Relaxed structures from a DFT study of Ta on Mo's site at the top of the slip by 1/2[1-11] on (110) in Mo (Im-3m)

They can include metastable forms and reference structures, such as a clean host or a free molecule. Learned potentials proposed many of the starting structures, and made any amorphous part.

A guest at one site (Mo119Ta), relaxed in r2SCAN with the slip held:
120
Lattice="7.2765 -5.1453 0 1.8191 10.2905 0 0.4548 -1.2863 22.4573" pbc="T T T"
Mo 5.458 -3.859 1.024
Mo 1.819 -1.286 1.024
Mo 4.547 -1.287 1.025
Mo 7.277 -1.286 1.023
Mo 0.909 1.286 1.024
Mo 3.639 1.287 1.024
Mo 6.367 1.286 1.026
Mo 2.728 3.859 1.024
Mo 5.458 3.859 1.021
Mo 8.186 3.859 1.024
Mo 1.819 6.432 1.021
Mo 4.548 6.431 1.025
Mo 3.638 -2.572 3.248
Mo 5.458 0 3.248
Mo 7.276 2.572 3.247
Mo 3.639 5.146 3.248
Mo 7.277 -5.145 3.251
Mo 6.367 -2.573 3.25
Mo 2.728 0 3.25
Mo 8.187 -0.001 3.252
Mo 1.819 2.573 3.25
Mo 4.547 2.573 3.252
Mo 6.368 5.145 3.252
Mo 2.728 7.718 3.252
Mo 5.457 -3.858 5.475
Mo 1.822 -1.287 5.476
Mo 4.548 -1.286 5.479
Mo 7.274 -1.285 5.476
Mo 0.909 1.286 5.477
Mo 3.639 1.285 5.475
Mo 6.367 1.288 5.478
Mo 2.726 3.856 5.481
Mo 5.457 3.859 5.478
Mo 8.189 3.862 5.482
Mo 1.819 6.431 5.477
Mo 4.548 6.43 5.478
Mo 7.275 -5.156 7.69
Mo 3.643 -2.574 7.691
Mo 6.369 -2.575 7.707
Mo 2.726 0.003 7.706
Mo 5.453 0.001 7.691
Mo 8.182 0.004 7.697
Mo 1.82 2.584 7.69
Mo 4.547 2.575 7.697
Mo 7.274 2.569 7.698
Mo 3.64 5.149 7.699
Mo 6.368 5.143 7.697
Mo 2.732 7.713 7.697
Mo 5.435 -3.861 9.932
Mo 1.839 -1.334 9.918
Mo 4.547 -1.286 9.921
Mo 7.256 -1.238 9.919
Mo 3.661 1.29 9.931
Mo 6.361 1.297 9.914
Mo 8.19 3.849 9.924
Mo 2.725 3.868 9.924
Mo 5.458 3.859 9.923
Mo 1.819 6.43 9.924
Mo 4.553 6.421 9.914
Ta 0.911 1.286 9.969
Mo 7.733 1.284 12.349
Mo 1.366 3.843 12.349
Mo 2.273 9.021 12.348
Mo 6.806 -3.861 12.397
Mo 3.184 -1.283 12.357
Mo 5.911 -1.29 12.356
Mo 2.289 1.29 12.396
Mo 5.012 1.283 12.36
Mo 4.095 3.857 12.353
Mo 6.82 3.861 12.354
Mo 3.182 6.433 12.35
Mo 5.904 6.433 12.359
Mo 4.997 -2.568 14.586
Mo 7.729 -2.568 14.591
Mo 1.366 -0.005 14.591
Mo 4.099 -0.004 14.585
Mo 6.826 -0.002 14.576
Mo 3.185 2.572 14.58
Mo 5.915 2.573 14.577
Mo 8.64 2.573 14.574
Mo 2.274 5.145 14.574
Mo 5 5.145 14.578
Mo 7.73 5.145 14.579
Mo 4.089 7.72 14.575
Mo 6.82 -3.859 16.803
Mo 3.183 -1.287 16.804
Mo 5.912 -1.286 16.803
Mo 2.276 1.287 16.802
Mo 5.003 1.286 16.8
Mo 7.732 1.286 16.797
Mo 1.366 3.858 16.8
Mo 4.095 3.86 16.799
Mo 6.821 3.858 16.8
Mo 3.182 6.432 16.798
Mo 5.911 6.432 16.799
Mo 2.273 9.005 16.799
Mo 5.002 -2.573 19.029
Mo 7.732 -2.572 19.028
Mo 1.364 -0.001 19.03
Mo 4.094 0 19.029
Mo 6.822 0 19.028
Mo 3.184 2.573 19.03
Mo 5.913 2.573 19.027
Mo 8.641 2.572 19.029
Mo 2.274 5.146 19.028
Mo 5.002 5.145 19.028
Mo 7.731 5.146 19.028
Mo 4.093 7.718 19.027
Mo 6.821 -3.859 21.254
Mo 3.183 -1.287 21.255
Mo 5.913 -1.286 21.254
Mo 2.274 1.287 21.254
Mo 5.003 1.286 21.256
Mo 7.732 1.287 21.252
Mo 1.364 3.859 21.255
Mo 4.093 3.859 21.252
Mo 6.821 3.859 21.254
Mo 3.183 6.431 21.255
Mo 5.912 6.432 21.254
Mo 2.274 9.005 21.253

A guest at one site (Mo119Ta), relaxed in r2SCAN with the slip held:
120
Lattice="7.2765 -5.1453 0 1.8191 10.2905 0 0.4548 -1.2863 22.4573" pbc="T T T"
Mo 5.457 -3.859 1.022
Mo 1.819 -1.286 1.022
Mo 4.548 -1.287 1.021
Mo 7.277 -1.287 1.024
Mo 0.91 1.287 1.023
Mo 3.638 1.287 1.024
Mo 6.367 1.285 1.021
Mo 2.729 3.86 1.021
Mo 5.458 3.859 1.024
Mo 8.185 3.859 1.023
Mo 1.819 6.432 1.024
Mo 4.547 6.432 1.021
Mo 7.276 -5.145 3.246
Mo 3.638 -2.572 3.247
Mo 6.366 -2.572 3.247
Mo 2.731 -0.002 3.247
Mo 5.458 0 3.25
Mo 4.548 2.573 3.25
Mo 3.638 5.145 3.25
Mo 6.365 5.147 3.247
Mo 2.73 7.717 3.247
Mo 8.186 0 3.251
Mo 1.819 2.572 3.253
Mo 7.277 2.574 3.253
Mo 5.455 -3.857 5.478
Mo 1.821 -1.288 5.478
Mo 4.549 -1.288 5.474
Mo 7.276 -1.283 5.479
Mo 0.917 1.295 5.463
Mo 3.643 1.286 5.478
Mo 6.364 1.283 5.48
Mo 2.731 3.862 5.48
Mo 5.452 3.86 5.478
Mo 8.179 3.85 5.463
Mo 1.82 6.428 5.479
Mo 4.547 6.434 5.474
Ta 7.276 -5.145 7.708
Mo 3.638 -2.573 7.707
Mo 6.362 -2.554 7.705
Mo 2.751 -0.001 7.701
Mo 5.455 -0.003 7.702
Mo 8.186 0 7.702
Mo 1.824 2.577 7.703
Mo 4.548 2.573 7.701
Mo 7.272 2.568 7.703
Mo 3.641 5.149 7.703
Mo 6.344 5.146 7.7
Mo 2.733 7.699 7.706
Mo 5.458 -3.863 9.935
Mo 1.818 -1.282 9.934
Mo 4.551 -1.293 9.934
Mo 7.276 -1.285 9.924
Mo 3.647 1.279 9.925
Mo 6.362 1.283 9.921
Mo 2.734 3.863 9.922
Mo 5.449 3.865 9.924
Mo 1.819 6.43 9.924
Mo 4.545 6.438 9.934
Mo 0.927 1.289 9.956
Mo 8.17 3.858 9.956
Mo 6.813 -3.866 12.372
Mo 3.183 -1.287 12.362
Mo 5.911 -1.285 12.357
Mo 2.272 1.297 12.363
Mo 5.002 1.285 12.351
Mo 7.734 1.287 12.353
Mo 6.823 3.848 12.362
Mo 1.362 3.858 12.351
Mo 4.094 3.861 12.352
Mo 3.184 6.431 12.357
Mo 5.913 6.433 12.364
Mo 2.283 9.011 12.374
Mo 5.002 -2.572 14.58
Mo 7.729 -2.572 14.579
Mo 1.365 0 14.581
Mo 4.093 0 14.577
Mo 6.822 0 14.575
Mo 3.183 2.573 14.576
Mo 5.912 2.572 14.576
Mo 8.642 2.572 14.578
Mo 2.274 5.145 14.575
Mo 5.003 5.145 14.576
Mo 7.731 5.146 14.582
Mo 4.094 7.717 14.581
Mo 6.821 -3.859 16.799
Mo 3.183 -1.286 16.799
Mo 5.912 -1.286 16.799
Mo 2.274 1.288 16.799
Mo 5.003 1.286 16.797
Mo 7.731 1.286 16.798
Mo 1.364 3.859 16.797
Mo 4.093 3.859 16.798
Mo 6.821 3.857 16.798
Mo 3.184 6.431 16.798
Mo 5.912 6.432 16.8
Mo 2.274 9.004 16.8
Mo 5.003 -2.573 19.026
Mo 7.731 -2.572 19.028
Mo 1.364 0 19.027
Mo 4.094 0.001 19.028
Mo 6.822 0 19.026
Mo 3.183 2.572 19.026
Mo 5.912 2.573 19.027
Mo 8.641 2.572 19.027
Mo 2.274 5.145 19.027
Mo 5.002 5.145 19.026
Mo 7.731 5.146 19.028
Mo 4.093 7.718 19.027
Mo 6.822 -3.859 21.252
Mo 3.184 -1.286 21.252
Mo 5.913 -1.286 21.253
Mo 2.274 1.286 21.253
Mo 5.002 1.286 21.251
Mo 7.731 1.287 21.252
Mo 1.364 3.859 21.25
Mo 4.093 3.859 21.253
Mo 6.821 3.859 21.252
Mo 3.183 6.431 21.252
Mo 5.912 6.432 21.253
Mo 2.274 9.004 21.253

A guest at one site (Mo119Ta), relaxed in r2SCAN with the slip held:
120
Lattice="7.2765 -5.1453 0 1.8191 10.2905 0 0.4548 -1.2863 22.4573" pbc="T T T"
Mo 5.455 -3.857 1.019
Mo 1.821 -1.288 1.02
Mo 4.548 -1.286 1.02
Mo 7.274 -1.285 1.02
Mo 0.91 1.286 1.018
Mo 3.64 1.285 1.019
Mo 6.367 1.287 1.023
Mo 2.728 3.858 1.025
Mo 5.457 3.859 1.023
Mo 8.187 3.86 1.025
Mo 1.819 6.432 1.023
Mo 4.548 6.431 1.023
Mo 7.269 -5.155 3.234
Mo 3.639 -2.572 3.245
Mo 6.366 -2.572 3.249
Mo 2.73 -0.001 3.249
Mo 5.457 -0.001 3.245
Mo 1.827 2.583 3.234
Mo 4.552 2.573 3.25
Mo 6.363 5.145 3.25
Mo 8.185 0.004 3.25
Mo 7.273 2.569 3.252
Mo 3.641 5.149 3.252
Mo 2.73 7.714 3.251
Mo 5.435 -3.857 5.481
Mo 1.827 -1.306 5.483
Mo 4.548 -1.287 5.483
Mo 7.269 -1.266 5.483
Ta 0.909 1.287 5.483
Mo 3.661 1.285 5.481
Mo 6.364 1.283 5.482
Mo 2.732 3.863 5.484
Mo 5.457 3.859 5.483
Mo 8.183 3.855 5.484
Mo 1.819 6.432 5.482
Mo 4.55 6.434 5.483
Mo 7.267 -5.154 7.725
Mo 3.637 -2.571 7.712
Mo 6.365 -2.573 7.711
Mo 2.73 0 7.71
Mo 5.458 -0.002 7.712
Mo 8.184 0.004 7.708
Mo 1.828 2.582 7.725
Mo 4.553 2.572 7.709
Mo 7.274 2.568 7.705
Mo 3.641 5.149 7.705
Mo 6.362 5.146 7.709
Mo 2.731 7.714 7.708
Mo 5.452 -3.854 9.934
Mo 1.82 -1.286 9.932
Mo 4.548 -1.287 9.93
Mo 7.276 -1.286 9.932
Mo 0.909 1.286 9.937
Mo 3.644 1.281 9.933
Mo 6.368 1.286 9.928
Mo 2.728 3.86 9.922
Mo 5.457 3.859 9.926
Mo 8.187 3.858 9.922
Mo 1.819 6.432 9.925
Mo 4.547 6.432 9.928
Mo 6.821 -3.859 12.361
Mo 3.184 -1.286 12.36
Mo 5.911 -1.286 12.359
Mo 2.275 1.287 12.359
Mo 5.004 1.287 12.36
Mo 7.731 1.287 12.356
Mo 1.365 3.859 12.354
Mo 4.094 3.857 12.355
Mo 6.821 3.861 12.356
Mo 3.183 6.43 12.356
Mo 5.911 6.43 12.36
Mo 2.274 9.004 12.353
Mo 5.002 -2.572 14.577
Mo 7.732 -2.572 14.576
Mo 1.364 0 14.577
Mo 4.093 0 14.577
Mo 6.823 -0.001 14.576
Mo 3.183 2.573 14.577
Mo 5.913 2.572 14.576
Mo 8.64 2.572 14.575
Mo 2.274 5.145 14.575
Mo 5.002 5.146 14.577
Mo 7.732 5.145 14.576
Mo 4.092 7.719 14.576
Mo 6.821 -3.859 16.797
Mo 3.183 -1.286 16.797
Mo 5.913 -1.286 16.797
Mo 2.274 1.286 16.797
Mo 5.003 1.287 16.797
Mo 7.732 1.287 16.796
Mo 1.364 3.859 16.797
Mo 4.093 3.859 16.796
Mo 6.822 3.859 16.797
Mo 3.183 6.431 16.797
Mo 5.912 6.431 16.797
Mo 2.274 9.004 16.796
Mo 5.003 -2.573 19.025
Mo 7.732 -2.573 19.025
Mo 1.364 0 19.025
Mo 4.093 0 19.025
Mo 6.822 0 19.026
Mo 3.184 2.573 19.026
Mo 5.912 2.573 19.024
Mo 8.641 2.573 19.026
Mo 2.274 5.145 19.024
Mo 5.002 5.145 19.026
Mo 7.731 5.145 19.025
Mo 4.093 7.718 19.025
Mo 5.912 -1.287 21.249
Mo 7.731 1.286 21.25
Mo 4.093 3.859 21.25
Mo 5.912 6.432 21.249
Mo 6.822 -3.859 21.251
Mo 3.183 -1.286 21.251
Mo 2.274 1.286 21.252
Mo 5.002 1.286 21.253
Mo 1.365 3.859 21.253
Mo 6.822 3.859 21.253
Mo 3.183 6.432 21.253
Mo 2.274 9.004 21.252

A guest at one site (Mo119Ta), relaxed in r2SCAN with the slip held:
120
Lattice="7.2765 -5.1453 0 1.8191 10.2905 0 0.4548 -1.2863 22.4573" pbc="T T T"
Mo 5.456 -3.858 1.02
Mo 1.821 -1.288 1.02
Mo 4.547 -1.287 1.018
Mo 7.275 -1.282 1.022
Mo 0.917 1.297 1.006
Mo 3.642 1.286 1.022
Mo 6.364 1.282 1.024
Mo 8.179 3.849 1.006
Mo 2.732 3.863 1.024
Mo 5.454 3.859 1.022
Mo 1.82 6.428 1.022
Mo 4.548 6.433 1.018
Ta 7.277 -5.145 3.254
Mo 3.638 -2.573 3.253
Mo 6.359 -2.553 3.253
Mo 2.75 -0.001 3.253
Mo 5.455 -0.003 3.253
Mo 8.186 0 3.253
Mo 1.822 2.577 3.253
Mo 4.548 2.573 3.253
Mo 7.273 2.568 3.253
Mo 3.641 5.149 3.253
Mo 6.346 5.146 3.253
Mo 2.736 7.698 3.253
Mo 5.456 -3.858 5.488
Mo 1.82 -1.287 5.488
Mo 4.548 -1.287 5.491
Mo 7.275 -1.282 5.486
Mo 0.917 1.297 5.501
Mo 3.642 1.287 5.487
Mo 6.364 1.282 5.484
Mo 8.178 3.849 5.501
Mo 2.731 3.863 5.484
Mo 5.454 3.859 5.487
Mo 1.82 6.428 5.486
Mo 4.548 6.432 5.491
Mo 7.277 -5.145 7.713
Mo 3.638 -2.573 7.711
Mo 6.366 -2.571 7.711
Mo 2.731 -0.001 7.711
Mo 5.457 0.001 7.708
Mo 8.186 0 7.707
Mo 1.818 2.572 7.706
Mo 4.548 2.573 7.707
Mo 7.277 2.573 7.705
Mo 3.638 5.145 7.708
Mo 6.365 5.147 7.711
Mo 2.73 7.717 7.711
Mo 5.458 -3.859 9.928
Mo 1.819 -1.287 9.928
Mo 4.549 -1.287 9.929
Mo 7.276 -1.285 9.926
Mo 0.91 1.288 9.927
Mo 3.637 1.288 9.927
Mo 6.366 1.286 9.931
Mo 2.73 3.86 9.93
Mo 5.458 3.857 9.926
Mo 8.186 3.857 9.927
Mo 1.819 6.431 9.926
Mo 4.547 6.432 9.93
Mo 6.822 -3.86 12.355
Mo 3.183 -1.287 12.355
Mo 5.913 -1.286 12.357
Mo 2.275 1.286 12.356
Mo 5.003 1.285 12.357
Mo 7.731 1.288 12.358
Mo 1.364 3.858 12.357
Mo 4.093 3.86 12.357
Mo 6.821 3.86 12.355
Mo 3.182 6.431 12.355
Mo 5.912 6.433 12.356
Mo 2.274 9.005 12.356
Mo 5.003 -2.573 14.574
Mo 7.732 -2.573 14.576
Mo 1.365 0 14.575
Mo 4.093 0 14.576
Mo 6.822 0 14.575
Mo 3.184 2.572 14.575
Mo 5.912 2.573 14.576
Mo 8.64 2.573 14.575
Mo 2.274 5.145 14.576
Mo 5.002 5.145 14.574
Mo 7.731 5.146 14.575
Mo 4.093 7.718 14.575
Mo 6.822 -3.859 16.795
Mo 3.184 -1.286 16.795
Mo 5.913 -1.286 16.796
Mo 2.274 1.286 16.796
Mo 5.003 1.286 16.794
Mo 7.731 1.287 16.796
Mo 1.364 3.859 16.794
Mo 4.093 3.859 16.796
Mo 6.821 3.859 16.795
Mo 3.183 6.432 16.795
Mo 5.912 6.432 16.795
Mo 2.274 9.004 16.795
Mo 5.002 -2.573 19.022
Mo 7.732 -2.573 19.026
Mo 1.365 0 19.024
Mo 4.093 0 19.025
Mo 6.821 -0.001 19.022
Mo 3.184 2.573 19.023
Mo 5.913 2.572 19.025
Mo 8.64 2.572 19.024
Mo 2.273 5.146 19.025
Mo 5.003 5.146 19.022
Mo 7.731 5.145 19.023
Mo 4.093 7.718 19.024
Mo 6.82 -3.858 21.248
Mo 3.185 -1.288 21.248
Mo 6.82 3.861 21.248
Mo 3.185 6.43 21.248
Mo 5.912 6.432 21.248
Mo 2.274 9.004 21.246
Mo 5.913 -1.286 21.251
Mo 2.273 1.285 21.254
Mo 5.003 1.286 21.251
Mo 7.732 1.287 21.253
Mo 1.365 3.859 21.251
Mo 4.093 3.858 21.251

A guest at one site (Mo119Ta), relaxed in r2SCAN with the slip held:
120
Lattice="7.2765 -5.1453 0 1.8191 10.2905 0 0.4548 -1.2863 22.4573" pbc="T T T"
Mo 5.437 -3.858 1.025
Mo 1.827 -1.306 1.026
Mo 4.548 -1.286 1.026
Mo 7.269 -1.266 1.026
Ta 0.91 1.287 1.024
Mo 3.659 1.286 1.026
Mo 6.364 1.283 1.026
Mo 2.732 3.863 1.026
Mo 5.457 3.859 1.026
Mo 8.183 3.854 1.026
Mo 1.819 6.432 1.026
Mo 4.55 6.435 1.026
Mo 7.269 -5.155 3.272
Mo 3.639 -2.572 3.261
Mo 6.366 -2.571 3.258
Mo 2.73 -0.001 3.258
Mo 5.457 -0.001 3.261
Mo 8.185 0.004 3.256
Mo 1.826 2.583 3.272
Mo 4.551 2.573 3.257
Mo 7.274 2.569 3.254
Mo 3.641 5.149 3.254
Mo 6.363 5.145 3.257
Mo 2.73 7.714 3.256
Mo 5.456 -3.858 5.489
Mo 1.821 -1.288 5.489
Mo 4.548 -1.286 5.488
Mo 7.275 -1.285 5.489
Mo 0.91 1.286 5.49
Mo 3.64 1.285 5.489
Mo 6.367 1.287 5.486
Mo 2.727 3.858 5.484
Mo 5.457 3.859 5.486
Mo 8.187 3.86 5.483
Mo 1.819 6.432 5.485
Mo 4.547 6.431 5.486
Mo 7.276 -5.146 7.707
Mo 3.638 -2.573 7.709
Mo 6.367 -2.573 7.708
Mo 2.728 0 7.708
Mo 5.457 0 7.709
Mo 8.186 0 7.706
Mo 1.819 2.573 7.707
Mo 4.547 2.573 7.706
Mo 7.276 2.572 7.709
Mo 3.639 5.146 7.709
Mo 6.368 5.145 7.706
Mo 2.729 7.718 7.706
Mo 5.458 -3.859 9.926
Mo 1.819 -1.287 9.927
Mo 4.548 -1.286 9.926
Mo 7.277 -1.285 9.927
Mo 0.909 1.286 9.927
Mo 3.638 1.287 9.927
Mo 6.367 1.287 9.925
Mo 2.728 3.859 9.927
Mo 5.457 3.859 9.929
Mo 8.186 3.858 9.926
Mo 1.819 6.432 9.93
Mo 4.549 6.43 9.926
Mo 6.822 -3.859 12.354
Mo 3.184 -1.286 12.355
Mo 5.912 -1.287 12.354
Mo 2.274 1.287 12.354
Mo 5.003 1.286 12.355
Mo 7.731 1.285 12.355
Mo 1.365 3.858 12.356
Mo 4.093 3.859 12.355
Mo 6.822 3.859 12.356
Mo 3.183 6.432 12.356
Mo 5.912 6.432 12.354
Mo 2.274 9.005 12.354
Mo 5.003 -2.573 14.574
Mo 7.731 -2.573 14.573
Mo 1.364 0 14.573
Mo 4.093 0 14.573
Mo 6.822 0 14.574
Mo 3.183 2.573 14.574
Mo 5.912 2.573 14.572
Mo 8.641 2.573 14.574
Mo 2.274 5.145 14.572
Mo 5.002 5.145 14.574
Mo 7.731 5.145 14.573
Mo 4.093 7.718 14.573
Mo 6.821 -3.859 16.794
Mo 3.184 -1.286 16.793
Mo 5.912 -1.286 16.793
Mo 2.274 1.286 16.794
Mo 5.002 1.286 16.795
Mo 7.731 1.286 16.793
Mo 1.365 3.858 16.795
Mo 4.093 3.859 16.793
Mo 6.822 3.859 16.795
Mo 3.183 6.432 16.795
Mo 5.912 6.432 16.792
Mo 2.274 9.004 16.795
Mo 5.003 -2.573 19.021
Mo 7.729 -2.571 19.021
Mo 1.364 0 19.019
Mo 4.095 -0.001 19.02
Mo 6.822 0 19.024
Mo 3.183 2.572 19.026
Mo 5.912 2.573 19.024
Mo 8.642 2.573 19.026
Mo 2.274 5.145 19.025
Mo 5.003 5.145 19.024
Mo 7.729 5.147 19.021
Mo 4.095 7.716 19.021
Mo 6.82 -3.858 21.249
Mo 3.185 -1.287 21.248
Mo 5.912 -1.287 21.246
Mo 2.281 1.297 21.235
Mo 5.913 6.432 21.246
Mo 2.267 8.994 21.235
Mo 5.006 1.287 21.25
Mo 7.729 1.282 21.253
Mo 1.363 3.863 21.251
Mo 4.096 3.863 21.252
Mo 6.818 3.858 21.25
Mo 3.185 6.428 21.25
